Relaxed structures: I4/mmm Gd2BiO2(103) on R-3m PtCoO2(01-12)

4 cells of Gd2BiO2(103) on 8 of PtCoO2(01-12), with [33-1] along [6-2-4-1]; the film is strained by +3.1% and −2.9% in the plane and −0.1% along its normal. The learned potential PET-MAD placed the film on the substrate, for up to three pairs of terminations. DFT then relaxed up to 6 Å on each side of the interface, with the rest of the substrate held and the rest of the film rigid, and the same atoms of each slab alone.

The interface (16 Bi, 40 Co, 32 Gd, 112 O and 40 Pt atoms), relaxed in r2SCAN+rVV10:
240
Lattice="-8.4461 -6.1582 0 5.6307 -12.3164 0 0 0 35.84" pbc="T T F"
O -1.406 -16.061 6.894
O -4.221 -9.903 6.894
O -1.406 -9.903 6.894
O 1.41 -9.903 6.894
O 4.225 -9.903 6.894
O -4.221 -3.745 6.894
O -1.406 -3.745 6.894
O 1.41 -3.745 6.894
Co -2.812 -14.985 7.406
Co 0.003 -14.985 7.406
Pt -4.222 -11.782 7.45
Pt -1.406 -11.782 7.45
Pt 1.409 -11.782 7.45
Pt 4.224 -11.782 7.45
Co -5.628 -8.827 7.406
Co -2.812 -8.827 7.406
Co 0.003 -8.827 7.406
Co 2.818 -8.827 7.406
Pt -7.037 -5.624 7.45
Pt -4.222 -5.624 7.45
Pt -1.406 -5.624 7.45
Pt 1.409 -5.624 7.45
Co -2.812 -2.669 7.406
Co 0.003 -2.669 7.406
O -4.221 -13.752 7.862
O -1.405 -13.752 7.862
O 1.41 -13.752 7.862
O -7.036 -7.594 7.862
O -4.22 -7.594 7.862
O -1.405 -7.594 7.862
O 1.41 -7.594 7.862
O -1.405 -1.436 7.862
O -2.815 -15.382 9.21
O 0.001 -15.382 9.21
O -5.63 -9.224 9.21
O -2.815 -9.224 9.21
O 0.001 -9.224 9.21
O 2.816 -9.224 9.21
O -2.815 -3.066 9.21
O 0.001 -3.066 9.21
Co -4.223 -14.237 9.71
Co -1.407 -14.237 9.71
Co 1.408 -14.237 9.71
Co -7.038 -8.079 9.71
Co -4.223 -8.079 9.71
Co -1.407 -8.079 9.71
Co 1.408 -8.079 9.71
Co -1.407 -1.921 9.71
Pt -2.816 -17.32 9.754
Pt -5.632 -11.162 9.754
Pt -2.816 -11.162 9.754
Pt -0.001 -11.162 9.754
Pt 2.814 -11.162 9.754
Pt -5.632 -5.003 9.754
Pt -2.816 -5.003 9.754
Pt -0.001 -5.003 9.754
O -2.815 -13.098 10.248
O 0 -13.098 10.248
O 2.816 -13.098 10.248
O -5.63 -6.94 10.248
O -2.815 -6.94 10.248
O 0 -6.94 10.248
O 2.816 -6.94 10.248
O 0.001 -0.782 10.248
O -4.222 -14.747 11.537
O -1.407 -14.747 11.537
O 1.409 -14.747 11.537
O -7.037 -8.589 11.537
O -4.222 -8.589 11.537
O -1.407 -8.589 11.537
O 1.409 -8.589 11.537
O -1.407 -2.431 11.537
Pt -1.408 -16.683 12.06
Co -2.815 -13.604 12.06
Co 0 -13.604 12.06
Co 2.815 -13.604 12.06
Pt -4.223 -10.524 12.06
Pt -1.408 -10.524 12.06
Pt 1.408 -10.524 12.06
Pt 4.223 -10.524 12.06
Co -5.631 -7.445 12.06
Co -2.815 -7.445 12.06
Co 0 -7.445 12.06
Co 2.815 -7.445 12.06
Pt -4.223 -4.366 12.06
Pt -1.408 -4.366 12.06
Pt 1.408 -4.366 12.06
Co 0 -1.287 12.06
O -4.223 -12.454 12.582
O -1.409 -12.454 12.574
O 1.412 -12.454 12.603
O 4.22 -12.452 12.609
O -7.042 -6.292 12.574
O -4.224 -6.295 12.571
O -1.407 -6.296 12.576
O 1.409 -6.296 12.585
O -2.816 -14.114 13.875
O 0.009 -14.104 13.886
O 2.81 -14.098 13.903
O 2.815 -7.956 13.885
O -5.631 -7.943 13.864
O -2.808 -7.945 13.873
O 0.008 -7.947 13.88
O -0.016 -1.782 13.88
Pt -5.621 -9.893 14.334
Pt -2.819 -16.051 14.39
Pt 0.009 -16.036 14.406
Co -4.233 -12.956 14.411
Co -1.405 -12.955 14.396
Pt -2.819 -9.882 14.372
Pt 0.013 -9.888 14.366
Pt 2.822 -9.889 14.429
Co -7.045 -6.784 14.401
Co -4.215 -6.787 14.392
Co -1.399 -6.795 14.407
Co 1.419 -6.795 14.421
Pt -2.83 -3.717 14.399
Pt -0.029 -3.726 14.353
Co 1.412 -12.957 14.455
Co 4.209 -12.95 14.466
O -5.627 -11.8 14.915
O -2.822 -11.805 14.908
O 0.004 -11.8 14.887
O -5.62 -5.642 14.894
O -2.817 -5.64 14.877
O 0.002 -5.643 14.902
O -2.826 -17.961 14.984
O 2.809 -11.808 15.017
O -1.4 -13.466 16.198
O -4.255 -13.449 16.229
O -7.018 -7.293 16.179
O -4.183 -7.282 16.208
O -1.366 -7.271 16.235
O 1.39 -13.449 16.325
O 1.423 -7.251 16.264
O -1.429 -1.129 16.322
Pt -4.193 -9.248 16.589
Pt 1.392 -3.101 16.577
Pt -4.223 -15.38 16.728
Pt -1.376 -15.407 16.702
Co -2.822 -12.335 16.74
Pt -1.395 -9.223 16.709
Co -5.59 -6.127 16.731
Co 0.027 -6.058 16.739
Co -5.632 -12.254 16.836
Co -0.059 -12.266 16.754
Pt 1.365 -9.192 16.781
Co -8.403 -6.184 16.818
Co -2.755 -6.1 16.754
Pt -1.414 -3.102 16.766
Co 2.772 -12.231 16.892
Pt -4.205 -3.12 16.877
O -1.476 -11.158 17.244
O -1.342 -17.329 17.279
O -4.176 -11.142 17.251
O -1.391 -5.013 17.283
O 1.399 -4.951 17.263
O 1.29 -11.101 17.38
O 4.272 -11.134 17.375
O -4.19 -5.114 17.428
O 0.387 -0.955 18.554
O -4.526 -8.753 18.716
O 2.632 -12.499 18.792
Bi -2.648 -14.061 19.045
Gd -3.062 -10.443 19.157
Gd -6.622 -8.751 19.252
Gd 3.378 -10.311 19.397
Gd -3.679 -6.804 19.424
Gd -0.103 -8.826 19.484
Bi 2.818 -6.703 19.49
Gd -7.229 -5.27 19.533
Gd 0.526 -12.222 19.576
Gd -1.515 -1.458 19.572
Bi 1.24 -15.454 19.74
O -1.041 -10.761 19.754
Bi -0.555 -4.639 19.909
O -2.226 -8.365 20.067
O -5.807 -6.858 20.169
O 1.409 -10.314 20.308
O 4.799 -11.742 20.37
O 3.608 -9.681 21.703
O 0.07 -8.207 21.677
O -3.531 -6.562 21.663
O -1.411 -17.341 21.8
Gd -2.077 -8.164 22.29
Gd -4.081 -13.882 22.45
Gd -5.621 -6.614 22.429
Bi 0.251 -2.769 22.38
Gd -0.549 -15.428 22.514
Bi 2.228 -13.387 22.495
Gd 4.938 -11.241 22.534
Bi -4.752 -10.167 22.527
Gd 1.51 -9.746 22.461
Gd 0.837 -6.254 22.474
Gd -2.675 -4.671 22.482
Bi -1.231 -11.508 22.796
O -2.659 -15.402 23.219
O 2.291 -7.771 23.231
O -1.271 -6.272 23.228
O -4.789 -4.691 23.243
O -0.423 -15.049 24.698
O -3.942 -13.51 24.698
O 0.985 -5.812 24.698
O -2.534 -4.272 24.698
Gd 0.383 -13.101 25.376
Gd -3.136 -11.562 25.376
Gd -6.655 -10.022 25.376
Gd -1.728 -2.324 25.376
Gd -2.512 -15.044 25.458
Bi 3.136 -10.974 25.492
Bi -0.383 -9.435 25.492
Bi -3.902 -7.895 25.492
Gd 2.415 -7.347 25.458
Bi -7.421 -6.356 25.492
Gd -1.105 -5.807 25.458
Gd -4.624 -4.268 25.458
O 1.822 -14.615 26.135
O -1.697 -13.075 26.135
O -5.216 -11.536 26.135
O -0.289 -3.838 26.135
O 0.529 -12.73 27.616
O -2.991 -11.19 27.616
O -6.51 -9.65 27.616
O -1.583 -1.953 27.616
Gd 1.96 -14.254 28.273
Gd -1.56 -12.715 28.273
Gd -5.079 -11.175 28.273
Gd -0.152 -3.477 28.273
Bi -0.969 -16.334 28.362
Bi -4.488 -14.795 28.362
Gd 4.867 -12.39 28.409
Gd 1.348 -10.85 28.409
Gd -2.172 -9.311 28.409
Gd -5.691 -7.771 28.409
Bi 0.439 -7.097 28.362
Bi -3.081 -5.557 28.362
O 2.779 -12.358 29.117
O -0.74 -10.818 29.117
O -4.259 -9.278 29.117
O 0.668 -1.581 29.117

The strained slab of I4/mmm Gd2BiO2(103) alone (16 Bi, 32 Gd and 32 O atoms), relaxed in r2SCAN+rVV10:
80
Lattice="-8.4461 -6.1582 0 5.6307 -12.3164 0 0 0 24" pbc="T T F"
O 2.531 -12.068 6.828
O -0.987 -10.54 6.835
O -4.5 -9.008 6.828
O 0.43 -1.296 6.817
Bi -2.168 -14.272 7.52
Gd -6.6 -8.989 7.54
Bi 2.759 -6.605 7.521
Bi -0.779 -5.067 7.508
Bi -4.248 -3.53 7.5
Gd -1.672 -1.278 7.533
Gd 0.43 -12.064 7.556
Gd -3.087 -10.539 7.56
Gd -7.172 -5.513 7.637
Gd 3.371 -10.128 7.653
Gd -0.15 -8.601 7.667
Gd -3.659 -7.067 7.657
O 4.8 -11.683 8.329
O -5.769 -7.075 8.338
O 1.269 -10.163 8.358
O -2.257 -8.634 8.363
O -1.389 -17.422 9.798
O 3.528 -9.743 9.816
O -0.001 -8.22 9.828
O -3.515 -6.672 9.82
Gd -0.557 -15.429 10.479
Gd -4.088 -13.9 10.482
Gd 0.834 -6.217 10.482
Gd -2.675 -4.673 10.483
Bi 2.371 -13.37 10.584
Bi -1.277 -11.771 10.579
Gd 4.972 -11.265 10.578
Bi -4.937 -10.152 10.555
Gd 1.439 -9.748 10.598
Gd -2.095 -8.213 10.602
Gd -5.604 -6.647 10.584
Bi 0.112 -2.5 10.577
O -2.663 -15.453 11.266
O 2.253 -7.771 11.274
O -1.268 -6.239 11.277
O -4.78 -4.68 11.269
O -0.423 -15.007 12.712
O -3.942 -13.467 12.712
O 0.984 -5.77 12.712
O -2.535 -4.23 12.712
Gd 0.383 -13.059 13.39
Gd -3.136 -11.519 13.39
Gd -6.656 -9.98 13.39
Gd -1.729 -2.282 13.39
Gd -2.513 -15.002 13.471
Bi 3.136 -10.932 13.505
Bi -0.384 -9.392 13.505
Bi -3.903 -7.853 13.505
Gd 2.414 -7.304 13.471
Bi -7.422 -6.313 13.505
Gd -1.105 -5.765 13.471
Gd -4.624 -4.225 13.471
O 1.822 -14.572 14.148
O -1.697 -13.033 14.148
O -5.216 -11.493 14.148
O -0.29 -3.796 14.148
O 0.528 -12.687 15.63
O -2.991 -11.148 15.63
O -6.51 -9.608 15.63
O -1.583 -1.91 15.63
Gd 1.959 -14.212 16.286
Gd -1.56 -12.672 16.286
Gd -5.079 -11.133 16.286
Gd -0.152 -3.435 16.286
Bi -0.97 -16.292 16.375
Bi -4.489 -14.752 16.375
Gd 4.866 -12.347 16.422
Gd 1.347 -10.808 16.422
Gd -2.172 -9.268 16.422
Gd -5.691 -7.729 16.422
Bi 0.438 -7.055 16.375
Bi -3.081 -5.515 16.375
O 2.779 -12.315 17.13
O -0.74 -10.776 17.13
O -4.259 -9.236 17.13
O 0.667 -1.538 17.13
